Relaxed surfaces of RhPd2Se4 (R-3m)

Miller indices refer to the conventional cell with roughly a = 3.7 Å, c = 33.5 Å. A slab's termination, or an adsorbate's site, needn't be the most stable one. Unless it was free, the lattice is the bulk crystal's, which may come from another functional.

A (0001) slab (2 Pd, 1 Rh and 4 Se atoms), relaxed in r2SCAN+rVV10 with the first 3 atoms held:
7
Lattice="3.7039 0 0 -1.852 3.2077 0 0 0 23.2309" pbc="T T F"
Pd 1.852 1.069 9.911
Se 0 0 11.076
Se 0 2.138 13.521
Se 0 0 7.185
Pd 0 2.138 8.326
Rh 1.852 1.069 14.792
Se 0 0 16.091
